Relaxed surfaces of NbTa2Re2 (I4/mmm)

Miller indices refer to the conventional cell with roughly a = 3.2 Å, c = 16.2 Å. A slab's termination, or an adsorbate's site, needn't be the most stable one. Unless it was free, the lattice is the bulk crystal's, which may come from another functional.

A (110) slab (6 Nb, 12 Re and 12 Ta atoms), relaxed in r2SCAN:
30
Lattice="4.5217 0 0 -2.2609 8.0969 0 0 0 26.2043" pbc="T T F"
Nb 0 0 7.435
Ta 0 3.112 7.49
Ta 2.261 4.985 7.49
Re 2.261 1.628 7.597
Re 0 6.469 7.597
Nb 2.261 0 9.699
Re 0 1.607 9.712
Ta 2.261 3.174 9.705
Ta 0 4.923 9.705
Re 2.261 6.49 9.712
Nb 0 0 11.976
Re 2.261 1.602 11.978
Ta 0 3.167 11.979
Ta 2.261 4.93 11.979
Re 0 6.494 11.978
Nb 2.261 0 14.228
Re 0 1.602 14.226
Ta 2.261 3.167 14.226
Ta 0 4.93 14.226
Re 2.261 6.494 14.226
Nb 0 0 16.506
Re 2.261 1.607 16.493
Ta 0 3.174 16.5
Ta 2.261 4.923 16.5
Re 0 6.49 16.493
Re 0 1.628 18.607
Re 2.261 6.469 18.607
Ta 2.261 3.112 18.714
Ta 0 4.985 18.714
Nb 2.261 0 18.769

A (105) slab (6 Nb, 12 Re and 12 Ta atoms), relaxed in r2SCAN:
30
Lattice="3.1974 0 0 -1.5987 11.3778 0 0 0 26.3795" pbc="T T F"
Ta 0 2.215 7.465
Nb 1.599 9.155 7.506
Re 1.599 0.06 7.647
Ta 1.599 4.688 7.565
Re 0 6.915 7.681
Ta 0 0.024 9.742
Ta 1.599 2.411 9.808
Re 0 4.616 9.767
Nb 1.599 6.902 9.771
Re 0 9.172 9.778
Ta 1.599 9.137 12.006
Ta 1.599 0.147 12.109
Re 0 2.379 12.058
Nb 1.599 4.643 12.055
Re 0 6.906 12.05
Re 0 0.125 14.329
Nb 1.599 2.388 14.325
Re 0 4.652 14.321
Ta 1.599 6.885 14.271
Ta 0 9.273 14.373
Nb 1.599 0.13 16.608
Re 0 2.416 16.612
Ta 1.599 4.621 16.571
Ta 0 7.008 16.638
Re 1.599 9.237 16.601
Re 0 0.116 18.698
Re 1.599 6.971 18.732
Ta 1.599 2.343 18.815
Ta 0 4.817 18.914
Nb 0 9.254 18.873

A (001) slab (2 Nb, 4 Re and 4 Ta atoms), relaxed in r2SCAN:
10
Lattice="3.1974 0 0 0 3.1974 0 0 0 29.3283" pbc="T T F"
Ta 0 0 7.547
Re 1.599 1.599 8.981
Nb 0 0 10.61
Re 1.599 1.599 12.22
Ta 0 0 13.779
Ta 1.599 1.599 15.549
Re 0 0 17.108
Nb 1.599 1.599 18.718
Re 0 0 20.348
Ta 1.599 1.599 21.782

A (103) slab (12 Nb, 24 Re and 24 Ta atoms), relaxed in r2SCAN with the first 30 atoms held:
60
Lattice="6.3947 0 0 -1.5987 9.4107 0 0 0 31.4058" pbc="T T F"
Ta 1.599 0.169 11.897
Ta 4.796 0.169 11.897
Ta 1.599 7.246 12.373
Ta 4.796 7.246 12.373
Re 0 5.087 12.952
Re 3.197 5.087 12.952
Nb 1.599 2.893 13.51
Nb 4.796 2.893 13.51
Re 0 0.698 14.068
Re 3.197 0.698 14.068
Ta 0 7.95 14.648
Ta 3.197 7.95 14.648
Ta 1.599 5.617 15.123
Ta 4.796 5.617 15.123
Re 0 3.458 15.703
Re 3.197 3.458 15.703
Nb 1.599 1.263 16.261
Nb 4.796 1.263 16.261
Re 1.599 8.479 16.819
Re 4.796 8.479 16.819
Ta 0 6.321 17.399
Ta 3.197 6.321 17.399
Ta 1.599 3.987 17.874
Ta 4.796 3.987 17.874
Re 0 1.828 18.454
Re 3.197 1.828 18.454
Nb 0 9.045 19.012
Nb 3.197 9.045 19.012
Re 1.599 6.85 19.57
Re 4.796 6.85 19.57
Re -0.006 8.181 7.73
Nb 1.557 6.122 8.083
Nb 4.833 6.115 8.082
Re 3.182 4.026 8.712
Re 0.01 4.053 8.716
Ta 1.608 1.869 9.096
Ta 4.786 1.903 9.107
Ta 1.599 8.866 9.59
Ta 4.794 8.863 9.593
Re 3.199 6.732 10.206
Re -0.001 6.718 10.253
Nb 1.601 4.515 10.774
Nb 4.793 4.519 10.772
Re -0.001 2.311 11.291
Re 3.199 2.299 11.302
Ta -0.002 4.679 20.148
Ta 3.198 4.686 20.148
Ta 4.795 2.348 20.627
Ta 1.6 2.355 20.625
Re -0.001 0.178 21.211
Re 3.198 0.221 21.169
Nb -0.001 7.378 21.828
Nb 3.2 7.38 21.827
Re 1.597 5.105 22.244
Re 4.796 5.105 22.217
Ta 0.006 3.08 22.87
Ta 3.192 3.083 22.866
Ta 1.627 0.7 23.279
Ta 4.771 0.699 23.282
Re 1.599 8.107 23.679

A (107) slab (6 Nb, 12 Re and 12 Ta atoms), relaxed in r2SCAN:
30
Lattice="3.1974 0 0 -1.5987 13.8128 0 0 0 25.6523" pbc="T T F"
Ta 0 7.826 7.588
Re 1.599 9.854 7.971
Nb 0 12.089 8.148
Re 0 0.498 8.647
Ta 1.599 2.632 8.792
Ta 0 5.039 9.297
Re 1.599 7.252 9.653
Nb 0 9.514 10.07
Re 1.599 11.749 10.412
Ta 1.599 0.133 10.716
Ta 0 2.478 11.154
Re 1.599 4.678 11.48
Nb 0 6.908 11.904
Re 1.599 9.133 12.3
Ta 0 11.346 12.595
Ta 1.599 13.68 13.058
Re 1.599 2.081 13.353
Nb 0 4.306 13.748
Re 1.599 6.536 14.172
Ta 0 8.737 14.498
Ta 1.599 11.081 14.937
Re 0 13.278 15.241
Nb 0 1.7 15.582
Re 1.599 3.962 15.999
Ta 0 6.175 16.355
Ta 1.599 8.582 16.86
Re 0 10.716 17.006
Nb 1.599 12.938 17.505
Re 1.599 1.36 17.681
Ta 0 3.388 18.064

A (112) slab (12 Nb, 24 Re and 24 Ta atoms), relaxed in r2SCAN:
60
Lattice="4.5217 0 0 0 16.8132 0 0 0 27.9654" pbc="T T F"
Nb 0 0.107 7.634
Re 2.261 1.57 8.062
Re 2.261 10.196 8.12
Ta 0 3.017 8.341
Ta 0 11.498 8.435
Ta 2.261 4.807 8.819
Ta 2.261 13.222 8.809
Re 0 6.19 9.299
Re 0 14.671 9.265
Nb 2.261 7.815 9.571
Nb 2.261 16.18 9.566
Re 0 0.949 10.062
Re 0 9.348 10.062
Ta 2.261 2.448 10.493
Ta 2.261 10.876 10.506
Ta 0 4.138 10.947
Ta 0 12.554 10.975
Re 2.261 5.632 11.36
Re 2.261 14.039 11.372
Nb 0 7.193 11.761
Nb 0 15.593 11.817
Re 2.261 0.318 12.24
Re 2.261 8.719 12.211
Ta 0 1.824 12.673
Ta 0 10.235 12.655
Ta 2.261 3.533 13.138
Ta 2.261 11.944 13.153
Re 0 5.042 13.547
Re 0 13.448 13.576
Nb 2.261 6.582 13.966
Nb 2.261 14.99 14
Re 0 8.123 14.39
Re 0 16.53 14.418
Ta 2.261 1.226 14.828
Ta 2.261 9.627 14.812
Ta 0 2.935 15.292
Ta 0 11.337 15.31
Re 2.261 4.441 15.725
Re 2.261 12.852 15.754
Nb 0 5.979 16.149
Nb 0 14.379 16.204
Re 2.261 7.533 16.594
Re 2.261 15.94 16.606
Ta 0 0.621 17.019
Ta 0 9.018 16.991
Ta 2.261 2.31 17.473
Ta 2.261 10.696 17.46
Re 0 3.81 17.903
Re 0 12.224 17.904
Nb 2.261 5.391 18.399
Nb 2.261 13.757 18.395
Re 0 6.901 18.7
Re 0 15.382 18.666
Ta 2.261 16.765 19.146
Ta 2.261 8.35 19.156
Ta 0 10.073 19.53
Ta 0 1.741 19.624
Re 2.261 11.375 19.846
Re 2.261 3.189 19.904
Nb 0 4.651 20.332
